Relaxed crystal structures

Mg4ZnO5 (I4/m), relaxed in r2SCAN+rVV10:
{"group": "I4/m", "cell": {"a": 6.656, "c": 4.205}, "sites": [["Zn", "2a", 0, 0, 0], ["Mg", "8h", 0.2002, 0.3982, 0], ["O", "2b", 0, 0, 0.5], ["O", "8h", 0.3039, 0.1024, 0]]}
